Relaxed structures: amorphous Ti48Al40Hf12 oxide

A learned potential made each cell by melting and quenching, and DFT then relaxed it at 0 K.

A cell of the glass, with its volume free (Al14Hf4O63Ti17), relaxed in r2SCAN+rVV10:
98
Lattice="10.2664 0 0 0 10.2664 0 0 0 10.2664" pbc="T T T"
O 7.981 8.746 0.003
Al 8.664 3.018 0.319
O 3.815 5.449 0.435
O 0.572 7.621 0.439
O 8.582 1.241 0.477
O 2.199 3.197 0.492
O 8.039 6.23 0.558
Al 0.898 4.435 0.9
Ti 2.627 6.952 0.906
Al 0.98 9.387 0.856
O 5.439 8.261 1.069
O 2.657 8.823 1.156
O 1.452 0.888 1.271
O 9.557 4.078 1.432
O 7.26 3.242 1.539
Ti 8.838 7.731 1.477
O 4.713 0.705 1.637
Ti 3.092 1.8 1.593
O 4.621 3.107 1.593
O 9.764 9.411 1.848
Al 4.623 4.857 1.901
O 1.638 5.644 2.016
Al 8.957 0.666 2.122
O 6.151 5.689 2.118
Ti 6.04 1.976 2.254
Ti 7.967 4.993 2.288
Ti 4.086 9.318 2.36
O 9.429 6.334 2.591
O 7.298 0.627 2.726
O 3.872 7.236 2.669
Al 5.86 7.362 2.762
O 7.557 8.065 2.815
O 9.898 1.762 3.081
O 2.549 2.591 3.186
O 2.913 10.21 3.397
O 3.977 4.852 3.529
O 1.209 7.967 3.54
O 5.465 9.082 3.557
Ti 0.733 6.286 3.678
O 5.455 2.262 3.978
O 7.848 4.759 4.015
Ti 0.76 2.665 4.065
O 0.157 4.317 4.214
Ti 7.185 9.543 4.24
Al 3.938 3.314 4.359
Al 3.744 6.551 4.41
Al 2.026 9.177 4.507
O 9.061 9.468 4.537
O 5.562 6.717 4.589
O 2.215 5.799 5.039
O 9.789 6.615 5.167
O 7.518 0.953 5.297
O 3.215 8.196 5.322
Al 8.944 4.972 5.435
O 2.521 2.965 5.586
O 0.088 2.033 5.729
Ti 6.636 2.551 5.707
O 5.113 3.914 5.683
O 1.195 10.174 5.704
O 6.732 8.715 5.848
Ti 9.375 0.324 5.898
O 8.113 3.518 6.244
Al 1.926 4.624 6.311
Ti 6.2 7.074 6.299
Al 2.016 1.365 6.421
O 7.929 6.153 6.664
O 0.209 4.642 6.767
Ti 9.652 7.427 6.822
O 4.532 6.951 7.028
O 3.43 0.453 7.059
O 5.754 2.081 7.231
O 9.158 9.157 7.226
O 1.196 7.562 7.339
Hf 3.212 8.313 7.411
Ti 4.844 3.906 7.525
O 8.775 1.268 7.586
Hf 9.681 3.041 7.711
O 3.035 4.694 7.689
O 1.371 2.088 7.874
O 5.953 4.989 8.266
Ti 4.593 0.938 8.501
O 9.512 6.679 8.533
O 6.586 7.523 8.473
O 4.499 9.25 8.701
Hf 7.679 5.839 8.885
O 4.21 2.954 8.986
O 8.261 3.874 9.048
Al 0.943 6.885 9.065
Hf 8.574 10.255 9.123
O 6.455 0.307 9.172
O 2.684 7.395 9.298
Al 3.004 4.324 9.493
O 0.416 10.111 9.502
Ti 1.381 1.475 9.664
O 10.257 2.742 9.693
O 1.35 5.237 9.658
Ti 6.032 8.746 9.696
O 3.192 0.954 9.774

A cell of the glass, with its volume free (Al14Hf4O63Ti17), relaxed in r2SCAN+rVV10:
98
Lattice="10.3002 0 0 0 10.3002 0 0 0 10.3002" pbc="T T T"
O 6.046 6.046 0.052
Ti 8.998 1.9 0.157
O 1.404 3.461 0.176
Ti 3.488 8.282 0.209
O 7.146 8.98 0.387
Hf 5.014 4.488 0.469
O 0.325 1.244 0.868
Al 6.51 7.464 0.94
O 2.428 9.833 0.934
Al 8.586 5.341 1.116
O 10.247 6.172 1.07
O 9.325 3.562 1.246
Al 6.766 0.127 1.415
Ti 3.529 1.277 1.397
O 4.898 8.057 1.453
O 2.775 6.994 1.599
O 5.116 0.633 1.674
O 4.156 3.094 1.748
Ti 0.832 3.007 1.787
O 8.069 1.374 1.886
O 7.15 4.262 2.046
O 7.668 6.649 2.019
Al 1.281 6.27 2.141
O 1.622 4.581 2.495
O 4.854 5.354 2.539
O 2.192 2.007 2.783
O 7.171 9.647 3.002
Ti 8.297 3.204 3.071
Al 6.54 5.781 3.137
Ti 4.012 7.31 3.136
O 10.011 2.135 3.324
Hf 3.39 4.036 3.375
O 0.834 7.307 3.422
Ti 8.626 0.43 3.683
O 9.265 4.606 3.72
O 10.013 9.647 3.667
O 5.816 7.362 3.768
O 3.545 8.803 3.932
O 3.153 5.915 4.336
Al 1.19 1.889 4.428
O 7.506 2.076 4.384
Al 6.404 8.911 4.522
O 6.996 5.043 4.701
Ti 0.133 8.167 4.71
O 1.883 3.556 4.929
O 4.484 3.459 5.043
O 5.327 0.066 5.068
O 8.731 7.405 5.158
O 2.674 1.208 5.255
Al 3.487 9.939 5.289
O 7.827 9.994 5.271
Ti 9.135 5.326 5.423
O 0.469 6.01 5.618
O 0.003 1.292 5.665
O 1.548 8.989 5.673
Al 2.136 5.544 5.772
Ti 6.718 1.108 5.85
Ti 5.83 4.394 5.956
Al 3.076 2.822 6.109
O 6.276 8.106 6.188
O 9.316 3.774 6.605
Al 7.919 7.6 6.74
O 6.488 2.944 6.813
O 2.821 4.455 7.048
O 2.626 6.844 7.018
O 3.722 9.412 7.002
O 5.27 5.569 7.109
O 8.19 5.883 7.106
O 8.059 1.182 7.219
Ti 9.765 1.966 7.18
Ti 1.774 8.466 7.411
O 3.886 2.141 7.471
O 0.012 7.963 7.625
O 5.772 0.551 7.789
O 1.147 2.507 7.875
Al 3.808 5.894 8.024
Hf 5.475 8.764 7.955
Al 8.932 4.676 8.229
O 7.638 8.58 8.193
Ti 3.599 0.713 8.457
Ti 6.729 2.061 8.511
O 0.462 5.127 8.521
O 1.826 10.169 8.479
Ti 1.828 3.902 8.768
O 4.345 7.385 8.928
O 9.667 0.629 9.035
O 8.56 3.047 8.974
Al 8.33 9.614 9.43
O 3.48 4.863 9.471
Hf 10.263 6.964 9.47
O 5.908 3.125 9.645
O 1.809 7.836 9.565
O 4.463 9.692 9.572
O 8.572 5.72 9.662
O 7.415 0.882 9.941
O 3.267 1.709 9.967
Ti 0.898 10.036 10.111
O 9.752 8.821 10.268

A cell of the glass, with its volume free (Al14Hf5O65Ti17), relaxed in r2SCAN+rVV10:
101
Lattice="10.4538 0 0 0 10.4538 0 0 0 10.4538" pbc="T T T"
Al 6.24 0.004 0.008
O 5.707 1.879 0.048
O 5.549 6.481 0.247
O 0.779 8.885 0.19
Ti 7.339 7.126 0.312
Ti 4.004 2.514 0.589
Ti 9.684 5.007 0.84
Ti 2.548 5.305 0.857
O 9.278 7.042 0.882
Al 6.928 3.289 1.069
O 10.156 3.21 1.225
O 9.011 9.965 1.193
O 4.306 8.504 1.341
O 7.994 4.743 1.356
O 2.459 3.28 1.497
Ti 10.16 8.513 1.552
O 1.126 1.166 1.713
Ti 9.741 1.455 1.688
O 6.203 10.253 1.807
O 3.781 1.146 1.922
O 7.864 1.943 1.912
Al 5.05 6.989 1.966
O 0.743 5.427 2.133
O 6.852 7.349 2.121
O 5.551 3.477 2.201
Al 4.49 10.027 2.233
O 3.639 5.903 2.342
O 1.001 8.45 2.89
Ti 2.268 1.97 3.012
Hf 7.484 0.259 3.362
O 9.504 0.759 3.484
O 8.584 8.644 3.656
O 3.771 9.521 3.724
O 0.974 2.98 3.774
O 5.136 7.167 3.791
Ti 0.568 4.796 3.862
Al 7.017 7.648 3.861
Ti 5.422 3.034 3.964
O 5.83 1.271 4.092
Al 3.615 6.109 4.123
O 1.791 0.535 4.206
Ti 2.04 9.073 4.192
O 3.611 2.702 4.295
O 2.209 5.117 4.529
O 10.234 6.497 4.618
O 6.365 9.27 4.578
Al 0.148 0.634 4.834
O 9.354 4.1 4.761
O 7.4 6.165 4.826
Al 9.705 8.145 4.924
O 4.631 4.905 5.074
O 2.932 7.609 5.052
O 6.82 3.48 5.169
Ti 4.684 8.479 5.296
O 0.395 9.371 5.379
O 7.819 1.01 5.457
Al 8.962 5.694 5.543
Ti 8.421 2.782 5.882
Al 6.042 5.621 5.869
Hf 2.995 3.737 6.04
O 10.221 1.734 6.122
Ti 6.196 0.35 6.264
O 5.542 7.31 6.274
O 8.798 7.66 6.401
O 4.394 10.029 6.359
O 2.627 1.883 6.827
O 1.283 4.393 6.769
O 9.165 5.017 7.139
O 6.923 9.545 7.308
Al 0.951 1.713 7.4
O 6.429 5.011 7.446
O 5.534 1.461 7.619
O 7.957 2.829 7.657
O 4.02 4.022 7.695
Ti 7.983 8.192 7.915
O 1.33 0.119 8.047
Hf 3.489 0.384 8.095
Ti 0.386 4.928 8.235
O 0.659 6.729 8.238
Al 7.91 4.711 8.409
O 4.465 6.588 8.395
O 2.959 8.826 8.4
O 0.6 2.865 8.639
Hf 0.999 8.603 8.713
O 9.401 9.181 8.656
Al 6.707 2.178 8.812
Ti 5.004 4.983 8.81
O 7.724 6.62 8.918
O 7.557 0.758 9.495
O 9.31 4.713 9.532
O 4.75 10.034 9.578
O 6.757 3.841 9.654
O 2.887 1.787 9.76
Hf 4.205 7.982 9.78
Al 9.041 10.413 9.865
O 1.206 4.614 10.132
O 7.011 8.76 10.09
O 10.136 1.241 10.221
Ti 1.102 2.592 10.399
O 4.02 4.345 10.405
O 2.637 6.859 10.443

A cell of the glass, with its volume free (Al14Hf4O63Ti17), relaxed in r2SCAN+rVV10:
98
Lattice="10.3669 0 0 0 10.3669 0 0 0 10.3669" pbc="T T T"
O 8.955 6.491 0.308
O 8.746 2.498 0.382
O 4.466 6.946 0.445
O 7.113 8.114 0.419
Al 10.331 3.184 0.73
Al 8.917 8.308 0.737
O 3.537 1.529 0.823
Al 5.273 1.002 0.915
O 2.614 4.583 1.005
O 8.697 10.085 0.97
Al 5.45 8.3 1.055
O 7.424 4.268 1.345
O 1.31 9.724 1.252
Ti 4.082 3.608 1.748
Al 8.607 5.51 1.68
O 1.817 6.985 1.702
O 10.21 4.649 1.82
O 0.597 2.055 1.916
O 5.205 9.884 1.867
O 5.61 2.326 2.093
Al 1.498 5.311 2.154
Hf 2.294 0.944 2.293
O 9.786 8.137 2.341
O 4.836 4.963 2.557
Al 1.229 8.434 2.632
Al 6.98 3.191 2.697
O 5.425 7.595 2.764
O 7.852 6.46 2.968
O 2.874 9.443 3.081
O 3.054 2.666 3.17
O 8.163 2.055 3.303
Al 8.476 8.038 3.519
Ti 10.003 1.905 3.619
Ti 4.59 9.118 3.63
O 7.548 9.528 3.599
Ti 5.976 6.038 3.701
O 0.765 0.388 3.801
O 2.139 5.064 3.752
O 6.69 4.271 4.052
O 1.267 7.719 4.359
O 5.262 0.234 4.521
O 0.8 2.828 4.69
Ti 7.497 0.479 4.789
Al 2.527 3.541 4.765
O 4.104 8.01 5.011
O 4.769 5.643 5.129
Hf 2.738 6.461 5.09
O 9.143 8.096 5.104
O 9.292 1.047 5.26
O 6.744 7.164 5.321
O 4.223 2.973 5.515
O 2.683 0.821 5.643
Ti 0.837 0.813 5.753
Ti 4.431 1.168 5.887
O 6.489 1.81 5.98
Hf 6.108 3.915 6.019
Ti 0.342 8.009 6.094
O 8.074 4.042 6.206
O 2.424 4.711 6.211
O 7.402 9.855 6.321
Al 7.898 8.079 6.438
Ti 5.328 7.003 6.647
O 0.628 9.659 6.693
O 1.756 7.037 6.798
O 0.659 2.107 7.164
O 5.431 5.278 7.446
O 9.357 7.455 7.389
Hf 9.377 3.47 7.457
O 0.054 5.118 7.473
O 4.205 8.026 7.52
O 4.899 0.376 7.556
Al 1.767 5.476 7.741
Ti 6.711 1.045 7.789
O 6.777 7.631 7.79
O 6.03 3.018 8.067
O 8.282 1.975 8.289
O 3.245 2.766 8.346
Al 3.802 9.376 8.594
Ti 1.667 1.921 8.708
Ti 4.479 4.055 8.688
O 2.44 0.169 8.751
O 3.228 5.462 8.796
O 7.662 10.007 8.761
Ti 9.69 6.36 8.941
O 8.382 4.526 9.018
Al 6.648 8.662 9.178
O 1.004 6.149 9.401
O 0.171 0.747 9.527
O 0.777 3.275 9.568
O 2.564 8.272 9.562
O 10.026 8.398 9.672
O 5.118 9.303 9.781
Ti 1.117 9.48 9.83
Ti 7.184 3.365 9.886
Ti 8.687 0.76 9.97
O 6.51 1.461 10.044
O 5.229 3.908 10.329
Ti 2.841 6.571 10.358

A cell of the glass, with its volume free (Al14Hf4O63Ti17), relaxed in r2SCAN+rVV10:
98
Lattice="10.2934 0 0 0 10.2934 0 0 0 10.2934" pbc="T T T"
O 8.083 1.624 0.039
O 3.714 9.311 0.044
Ti 7.802 6.667 0.071
O 9.299 9.639 0.084
O 2.284 6.071 0.312
O 9.752 6.644 0.489
Al 2.681 7.857 0.532
O 4.478 1.648 0.673
O 6.313 10 0.764
O 6.593 5.739 0.866
Hf 0.589 5.032 1.098
O 10.208 1.707 1.318
O 9.171 4.148 1.348
Ti 9.757 8.414 1.281
Al 4.49 10.245 1.34
O 1.317 8.655 1.418
O 7.883 7.964 1.609
O 3.799 7.322 1.824
Ti 1.152 0.305 1.91
Hf 8.402 2.454 2.01
Al 4.789 2.879 1.991
O 6.563 3.275 1.991
O 2.885 2.993 2.143
O 2.96 0.294 2.329
Al 6.342 5.108 2.507
Ti 6.928 9.274 2.578
O 4.661 4.582 2.652
O 9.814 9.747 2.686
O 1.402 5.421 2.898
O 5.137 9.333 2.858
O 7.346 0.783 3.026
O 4.778 1.792 3.418
O 6.1 6.813 3.368
Ti 4.317 7.552 3.446
Ti 3.022 4.528 3.533
O 9.635 7.181 3.504
O 1.16 1.293 3.568
Al 2.961 1.632 3.66
O 7.673 5.008 3.744
O 9.171 2.772 3.974
O 2.419 8.134 3.96
Al 7.815 6.803 4.097
O 7.735 8.659 4.163
Al 6.209 1.351 4.268
Ti 0.995 6.832 4.322
Al 9.461 9.089 4.264
O 3.59 6.006 4.563
O 2.869 3.218 4.735
Al 0.023 1.715 4.805
Al 8.071 3.792 4.946
O 9.447 0.279 5.348
O 2.96 0.785 5.349
O 6.876 2.571 5.374
O 4.541 8.321 5.42
O 0.444 8.475 5.351
O 0.695 5.518 5.505
O 5.916 0.361 5.683
Hf 2.575 9.155 5.738
O 8.048 6.558 5.832
O 0.89 2.349 6.21
O 5.272 5.03 6.273
Ti 4.306 6.594 6.436
Al 2.782 2.248 6.49
O 8.822 4.073 6.501
O 2.465 7.275 6.689
O 4.566 2.425 6.841
Al 6.213 1.768 6.932
O 7.8 9.079 6.869
Ti 5.737 9.267 6.871
Hf 0.558 4.203 6.978
Ti 9.677 9.638 7.02
O 5.883 7.431 7.236
O 2.593 3.925 7.345
Ti 7.873 7.259 7.408
O 1.32 9.718 7.366
O 3.959 9.538 7.533
Ti 4.836 4.027 7.713
O 9.74 7.838 7.743
Al 1.135 7.365 7.9
O 6.594 3.222 8.035
Al 8.143 4.018 8.149
O 6.374 0.426 8.203
O 4.047 5.866 8.249
O 9.289 0.594 8.255
O 2.769 1.532 8.378
O 0.969 5.649 8.366
O 7.974 5.7 8.664
O 9.642 3.255 8.751
Ti 2.667 9.932 8.822
Ti 2.659 5.04 9.141
O 1.912 8.183 9.219
O 7.341 8.178 9.332
O 4.008 3.711 9.52
Ti 7.436 10.083 9.648
Ti 9.836 1.64 9.727
Ti 2.88 2.298 10.143
O 1.53 3.638 10.156
O 1.603 0.743 10.279

A cell of the glass, with its volume free (Al14Hf4O63Ti17), relaxed in r2SCAN+rVV10:
98
Lattice="10.4297 0 0 0 10.4297 0 0 0 10.4297" pbc="T T T"
O 4.375 1.138 0.079
Al 6.175 4.237 0.056
O 9.553 6.104 0.118
O 8.002 8.17 0.072
O 6.619 2.466 0.526
Al 9.077 9.744 0.62
Ti 6.188 0.758 0.706
O 5.114 9.319 1.004
O 10.059 0.818 1.239
O 2.941 4.645 1.248
O 0.096 3.799 1.398
O 10.237 8.68 1.404
O 7.773 0.043 1.562
Ti 1.423 0.443 1.572
O 4.59 6.959 1.62
Al 9.554 7.06 1.594
O 5.722 4.367 1.831
O 2.133 1.972 1.982
Al 1.712 3.67 2.065
O 2.407 9.261 2.075
Ti 4.226 8.678 2.537
O 5.794 1.194 2.748
O 0.408 6.701 2.836
O 8.268 6.715 2.751
Hf 4.057 5.359 2.895
Ti 6.195 2.985 3.003
Hf 9.093 0.903 3.061
O 8.155 2.644 3.108
Ti 0.913 8.502 3.198
O 6.014 8.668 3.364
O 0.604 0.053 3.454
O 2.093 4.408 3.586
O 3.447 7.246 3.568
Al 6.859 7.177 3.661
O 4.566 3.532 3.91
Al 6.03 10.341 4.041
O 5.808 5.848 4.053
O 9.664 8.447 4.096
O 4.116 9.991 4.12
Al 9.549 6.589 4.235
O 9.41 4.822 4.293
O 7.849 10.355 4.321
O 9.978 1.881 4.878
O 6.808 3.441 4.893
O 1.72 8.171 4.858
Ti 8.75 3.409 4.959
O 2.472 1.637 5.213
O 7.669 7.504 5.244
O 3.672 5.509 5.311
Hf 2.623 3.688 5.365
Ti 3.434 7.337 5.449
Al 8.568 9.132 5.404
Ti 5.507 4.594 5.53
O 5.753 0.637 5.669
Ti 0.786 0.767 5.748
Ti 3.761 0.378 5.764
O 10.157 6.754 5.974
O 4.971 8.037 6.048
O 10.134 9.676 6.222
O 2.41 9.891 6.449
Ti 0.765 8.027 6.468
O 4.307 3.471 6.561
O 1.228 3.733 6.662
O 8.611 4.039 6.735
O 6.166 5.599 6.882
Ti 6.551 7.364 6.872
O 7.525 9.389 6.93
O 2.411 7.122 7.038
O 8.225 1.439 7.18
Ti 6.548 0.787 7.396
O 0.738 1.182 7.549
O 4.466 0.913 7.694
O 6.313 2.593 8.124
Ti 8.203 3.053 8.101
O 8.155 7.152 8.123
Al 4.504 2.811 8.198
Al 1.163 2.935 8.214
O 0.896 8.559 8.412
O 5.955 8.13 8.498
Al 2.479 7.816 8.648
O 2.787 2.377 8.697
Al 0.45 10.26 8.707
Ti 7.754 8.952 8.809
O 9.927 2.866 8.991
O 3.568 9.056 9.206
O 6.676 0.083 9.282
Ti 3.365 0.523 9.268
O 9.275 10.059 9.313
O 1.378 4.452 9.412
O 4.617 4.067 9.502
O 7.97 4.393 9.629
O 3.271 6.57 9.61
Al 7.96 6.31 9.687
Al 3.063 4.838 9.95
O 1.585 0.298 10.017
Ti 10.089 4.305 10.229
O 6.291 6.071 10.223
Hf 4.971 7.685 10.21
